Relaxed surfaces of Ba2VO4 (P21/c)

Miller indices refer to the conventional cell with roughly a = 6.2 Å, b = 7.7 Å, c = 11.7 Å, beta = 118.0°. A slab's termination, or an adsorbate's site, needn't be the most stable one. Unless it was free, the lattice is the bulk crystal's, which may come from another functional.

A (011) slab (16 Ba, 32 O and 8 V atoms, net moment 4 μB), relaxed in r2SCAN+U with the first 28 atoms held:
56
Lattice="6.1291 0 0 -0.6875 12.8491 0 0 0 27.595" pbc="T T F"
O 4.052 12.612 9.927
O 1.332 6.258 10.023
O 2.976 9.487 10.027
V 4.489 8.585 10.316
O -0.135 9.5 10.617
Ba 4.894 5.297 10.707
Ba 1.486 11.682 10.655
O 5.319 2.582 11.025
Ba 1.883 2.678 11.121
V 5.049 0.814 11.321
O 4.218 7.799 11.926
Ba 1.525 7.864 12.046
O 0.433 0.281 12.104
O 3.543 0.844 12.284
O 3.274 4.714 12.81
O 0.255 5.276 12.991
Ba 4.604 10.542 13.049
O 1.911 10.608 13.168
V 1.768 4.743 13.774
Ba 4.933 2.88 13.974
O 1.497 2.976 14.07
Ba 1.923 0.261 14.387
Ba 4.643 6.725 14.44
O 0.135 8.907 14.477
V 1.64 9.822 14.779
O 3.153 8.92 15.068
O 4.797 12.148 15.072
O 2.077 5.795 15.168
O 3.263 0.471 6.787
O 0.293 0.575 6.896
Ba 4.446 6.061 6.932
O 1.948 6.269 7.184
V 1.797 0.202 7.61
Ba 4.23 11.384 7.615
O 1.041 11.36 8.022
Ba 4.755 2.189 8.269
O -0.033 4.461 8.331
Ba 1.232 8.514 8.31
V 1.577 5.2 8.577
O 3.09 4.277 8.863
O 4.824 7.55 8.904
O 1.926 1.079 9.091
O 4.897 4.48 16.003
O 3.728 1.285 16.228
O 1.306 10.858 16.191
V 5.238 0.359 16.517
O 0.72 1.096 16.764
Ba 2.058 3.369 16.826
Ba 4.897 9.894 16.784
O 5.083 7.048 17.073
V 5.019 5.357 17.484
Ba 1.903 7.024 17.478
O 4.176 12.137 17.909
O 0.393 4.985 18.2
Ba 1.682 12.343 18.164
O 3.552 5.086 18.306

A (011) slab with CO added as an adsorbate (16 Ba, 1 C, 33 O and 8 V atoms, net moment 4 μB), relaxed in r2SCAN+U with the first 17 atoms held:
58
Lattice="6.1291 0 0 -0.6875 12.8491 0 0 0 27.595" pbc="T T F"
O 3.263 0.471 6.788
O 0.293 0.575 6.897
Ba 4.446 6.061 6.934
O 1.948 6.269 7.185
V 1.797 0.202 7.612
Ba 4.23 11.384 7.616
O 1.041 11.36 8.023
Ba 4.755 2.189 8.27
O -0.033 4.461 8.332
Ba 1.232 8.514 8.312
V 1.577 5.2 8.578
O 3.09 4.277 8.864
O 4.824 7.55 8.905
O 1.926 1.079 9.092
O 4.052 12.612 9.928
O 1.332 6.258 10.024
O 2.976 9.487 10.028
V 4.498 8.619 10.304
O -0.101 9.486 10.604
Ba 4.876 5.316 10.682
Ba 1.519 11.68 10.712
O 5.322 2.59 10.997
Ba 1.904 2.686 11.162
V 5.075 0.816 11.308
O 4.227 7.805 11.902
Ba 1.53 7.816 12.039
O 0.446 0.317 12.127
O 3.569 0.843 12.28
O 3.279 4.7 12.838
O 0.287 5.253 12.989
Ba 4.613 10.56 13.119
O 1.9 10.593 13.252
V 1.773 4.721 13.81
Ba 4.941 2.835 13.937
O 1.52 2.943 14.086
Ba 1.974 0.218 14.431
Ba 4.624 6.712 14.395
O 0.13 8.883 14.561
V 1.648 9.774 14.851
O 3.193 8.936 15.102
O 4.845 12.142 15.09
O 2.106 5.727 15.232
O 4.934 4.446 15.973
O 3.766 1.253 16.243
O 1.325 10.816 16.27
V 5.291 0.346 16.535
O 0.765 1.096 16.763
Ba 2.083 3.35 16.816
Ba 4.908 9.847 16.888
O 4.961 6.995 17.056
V 5.044 5.309 17.46
Ba 2.034 6.985 17.514
O 4.257 12.149 17.945
O 0.426 4.986 18.179
Ba 1.745 12.426 18.187
O 3.623 4.96 18.324
C 1.589 9.617 18.949
O 0.642 8.872 18.982

A (011) slab with CO added as an adsorbate (16 Ba, 1 C, 33 O and 8 V atoms, net moment 8 μB), relaxed in r2SCAN+U with the first 17 atoms held:
58
Lattice="6.1291 0 0 -0.6875 12.8491 0 0 0 27.595" pbc="T T F"
O 3.263 0.471 6.788
O 0.293 0.575 6.897
Ba 4.446 6.061 6.934
O 1.948 6.269 7.185
V 1.797 0.202 7.612
Ba 4.23 11.384 7.616
O 1.041 11.36 8.023
Ba 4.755 2.189 8.27
O -0.033 4.461 8.332
Ba 1.232 8.514 8.312
V 1.577 5.2 8.578
O 3.09 4.277 8.864
O 4.824 7.55 8.905
O 1.926 1.079 9.092
O 4.052 12.612 9.928
O 1.332 6.258 10.024
O 2.976 9.487 10.028
V 4.499 8.619 10.312
O -0.106 9.495 10.615
Ba 4.878 5.316 10.68
Ba 1.523 11.678 10.716
O 5.325 2.589 10.996
Ba 1.907 2.685 11.155
V 5.079 0.814 11.308
O 4.233 7.797 11.907
Ba 1.53 7.823 12.041
O 0.45 0.317 12.126
O 3.572 0.847 12.281
O 3.276 4.699 12.831
O 0.275 5.249 12.992
Ba 4.621 10.554 13.133
O 1.902 10.583 13.242
V 1.772 4.72 13.799
Ba 4.947 2.837 13.935
O 1.517 2.946 14.087
Ba 1.977 0.222 14.429
Ba 4.626 6.715 14.406
O 0.143 8.882 14.582
V 1.656 9.784 14.856
O 3.205 8.95 15.111
O 4.831 12.168 15.081
O 2.095 5.737 15.218
O 4.888 4.44 15.98
O 3.742 1.235 16.288
O 1.345 10.853 16.255
V 5.294 0.349 16.54
O 0.765 1.115 16.751
Ba 2.087 3.353 16.812
Ba 4.887 9.837 16.94
O 5.067 6.988 17.063
V 5.024 5.3 17.469
Ba 1.921 6.967 17.478
O 4.297 12.175 17.967
O 0.384 4.917 18.2
Ba 1.758 12.456 18.171
O 3.581 5.01 18.321
C 2.131 9.6 18.755
O 0.988 9.227 18.898

A (011) slab with CO added as an adsorbate (16 Ba, 1 C, 33 O and 8 V atoms, net moment 6 μB), relaxed in r2SCAN+U with the first 17 atoms held:
58
Lattice="6.1291 0 0 -0.6875 12.8491 0 0 0 27.595" pbc="T T F"
O 3.263 0.471 6.788
O 0.293 0.575 6.897
Ba 4.446 6.061 6.934
O 1.948 6.269 7.185
V 1.797 0.202 7.612
Ba 4.23 11.384 7.616
O 1.041 11.36 8.023
Ba 4.755 2.189 8.27
O -0.033 4.461 8.332
Ba 1.232 8.514 8.312
V 1.577 5.2 8.578
O 3.09 4.277 8.864
O 4.824 7.55 8.905
O 1.926 1.079 9.092
O 4.052 12.612 9.928
O 1.332 6.258 10.024
O 2.976 9.487 10.028
V 4.498 8.619 10.306
O -0.102 9.488 10.604
Ba 4.877 5.317 10.683
Ba 1.522 11.678 10.712
O 5.325 2.587 10.999
Ba 1.904 2.684 11.155
V 5.074 0.814 11.309
O 4.226 7.812 11.907
Ba 1.528 7.824 12.037
O 0.444 0.303 12.122
O 3.567 0.845 12.278
O 3.276 4.698 12.831
O 0.283 5.268 12.989
Ba 4.622 10.567 13.131
O 1.924 10.573 13.248
V 1.77 4.722 13.798
Ba 4.936 2.836 13.944
O 1.507 2.948 14.079
Ba 1.968 0.228 14.428
Ba 4.624 6.721 14.404
O 0.133 8.892 14.565
V 1.652 9.779 14.858
O 4.823 12.183 15.077
O 2.11 5.723 15.224
O 3.173 8.925 15.171
O 4.949 4.454 15.973
O 1.319 10.88 16.223
O 3.739 1.266 16.252
V 5.269 0.356 16.536
O 0.749 1.106 16.776
Ba 2.064 3.358 16.816
Ba 4.948 9.849 16.946
O 4.984 6.997 17.067
V 5.041 5.309 17.467
Ba 1.998 6.985 17.463
O 4.232 12.179 17.954
O 0.419 4.981 18.195
Ba 1.713 12.447 18.176
O 3.614 4.963 18.322
C 1.3 9.581 18.653
O 2.495 9.448 18.795

A (011) slab with H2O added as an adsorbate (16 Ba, 2 H, 33 O and 8 V atoms, net moment 8 μB), relaxed in r2SCAN+U with the first 17 atoms held:
59
Lattice="6.1291 0 0 -0.6875 12.8491 0 0 0 27.595" pbc="T T F"
O 3.263 0.471 6.788
O 0.293 0.575 6.897
Ba 4.446 6.061 6.934
O 1.948 6.269 7.185
V 1.797 0.202 7.612
Ba 4.23 11.384 7.616
O 1.041 11.36 8.023
Ba 4.755 2.189 8.27
O -0.033 4.461 8.332
Ba 1.232 8.514 8.312
V 1.577 5.2 8.578
O 3.09 4.277 8.864
O 4.824 7.55 8.905
O 1.926 1.079 9.092
O 4.052 12.612 9.928
O 1.332 6.258 10.024
O 2.976 9.487 10.028
V 4.502 8.618 10.307
O -0.108 9.502 10.612
Ba 4.871 5.306 10.683
Ba 1.519 11.685 10.711
O 5.32 2.586 11.011
Ba 1.899 2.696 11.202
V 5.068 0.814 11.315
O 4.243 7.783 11.892
Ba 1.542 7.805 12.019
O 0.434 0.301 12.144
O 3.563 0.834 12.289
O 3.271 4.699 12.854
O 0.348 5.254 12.969
Ba 4.622 10.558 13.076
O 1.926 10.607 13.237
V 1.768 4.719 13.88
Ba 4.91 2.838 13.962
O 1.517 2.924 14.142
Ba 4.646 6.678 14.379
Ba 1.961 0.203 14.451
O 0.151 8.843 14.458
V 1.662 9.732 14.801
O 3.197 8.872 15.061
O 4.815 12.09 15.114
O 2.252 5.602 15.333
O 5.285 4.455 15.973
O 3.798 1.315 16.175
O 1.313 10.715 16.256
V 5.23 0.321 16.536
Ba 4.936 9.802 16.789
O 0.729 0.966 16.859
Ba 1.96 3.282 16.899
O 5.018 7.007 17.072
V 5.156 5.312 17.461
Ba 2.163 6.951 17.583
O 4.106 12.091 17.938
O 3.682 4.897 18.215
O 0.498 5.062 18.29
Ba 1.624 12.173 18.283
H 4.93 11.519 19.076
O -0.449 11.041 19.586
H 5.267 10.435 20.211

A (011) slab with H2O added as an adsorbate (16 Ba, 2 H, 33 O and 8 V atoms, net moment 6 μB), relaxed in r2SCAN+U with the first 17 atoms held:
59
Lattice="6.1291 0 0 -0.6875 12.8491 0 0 0 27.595" pbc="T T F"
O 3.263 0.471 6.788
O 0.293 0.575 6.897
Ba 4.446 6.061 6.934
O 1.948 6.269 7.185
V 1.797 0.202 7.612
Ba 4.23 11.384 7.616
O 1.041 11.36 8.023
Ba 4.755 2.189 8.27
O -0.033 4.461 8.332
Ba 1.232 8.514 8.312
V 1.577 5.2 8.578
O 3.09 4.277 8.864
O 4.824 7.55 8.905
O 1.926 1.079 9.092
O 4.052 12.612 9.928
O 1.332 6.258 10.024
O 2.976 9.487 10.028
V 4.502 8.621 10.3
O -0.096 9.486 10.608
Ba 4.872 5.309 10.672
Ba 1.513 11.688 10.718
O 5.31 2.589 10.979
Ba 1.882 2.689 11.159
V 5.057 0.824 11.312
O 4.232 7.779 11.878
Ba 1.543 7.804 12.033
O 0.423 0.326 12.147
O 3.548 0.859 12.28
O 3.249 4.693 12.851
O 0.283 5.243 12.973
Ba 4.639 10.574 13.094
O 1.908 10.677 13.287
V 1.748 4.706 13.825
Ba 4.896 2.84 13.971
O 1.482 2.946 14.135
Ba 4.634 6.696 14.339
Ba 1.959 0.255 14.473
O 0.18 8.846 14.481
V 1.692 9.739 14.814
O 3.226 8.855 14.936
O 2.05 5.745 15.243
O 4.928 11.941 15.194
O 4.876 4.51 16.003
O 3.804 1.385 16.073
O 1.464 10.456 16.438
V 5.268 0.341 16.534
Ba 4.948 9.821 16.764
O 0.823 1.059 16.938
Ba 2.094 3.304 16.878
O 5.103 7.09 17.005
Ba 1.852 7.066 17.324
V 5.009 5.408 17.457
O 0.374 5.057 18.197
O 4.097 12.122 18.183
O 3.548 5.19 18.303
Ba 1.529 12.256 18.27
H 4.756 11.697 18.773
O -0.08 10.485 19.199
H -0.271 10.088 20.051

A (011) slab (16 Ba, 32 O and 8 V atoms, net moment 6 μB), relaxed in r2SCAN+U with the first 17 atoms held:
56
Lattice="6.1291 0 0 -0.6875 12.8491 0 0 0 27.595" pbc="T T F"
O 3.263 0.471 6.788
O 0.293 0.575 6.897
Ba 4.446 6.061 6.934
O 1.948 6.269 7.185
V 1.797 0.202 7.612
Ba 4.23 11.384 7.616
O 1.041 11.36 8.023
Ba 4.755 2.189 8.27
O -0.033 4.461 8.332
Ba 1.232 8.514 8.312
V 1.577 5.2 8.578
O 3.09 4.277 8.864
O 4.824 7.55 8.905
O 1.926 1.079 9.092
O 4.052 12.612 9.928
O 1.332 6.258 10.024
O 2.976 9.487 10.028
V 4.498 8.617 10.303
O -0.104 9.488 10.604
Ba 4.873 5.311 10.689
Ba 1.519 11.685 10.707
O 5.319 2.594 10.994
Ba 1.897 2.691 11.175
V 5.07 0.822 11.307
O 4.23 7.793 11.894
Ba 1.533 7.807 12.03
O 0.443 0.325 12.125
O 3.567 0.854 12.283
O 3.27 4.7 12.87
O 0.288 5.228 13.007
Ba 4.628 10.577 13.081
O 1.926 10.613 13.211
V 1.768 4.716 13.856
Ba 4.937 2.833 13.957
O 1.52 2.94 14.143
Ba 1.973 0.218 14.449
Ba 4.626 6.705 14.393
O 0.16 8.868 14.473
V 1.672 9.762 14.788
O 3.219 8.931 15.059
O 4.849 12.144 15.087
O 2.101 5.734 15.273
O 4.924 4.446 15.989
O 1.336 10.795 16.212
O 3.771 1.245 16.266
V 5.282 0.323 16.557
O 0.772 1.03 16.835
Ba 4.946 9.845 16.797
Ba 2.086 3.313 16.881
O 5.088 7.017 17.057
V 5.043 5.326 17.464
Ba 1.94 6.979 17.547
O 4.213 12.077 17.93
O 0.412 4.964 18.201
Ba 1.723 12.266 18.203
O 3.589 5.044 18.309
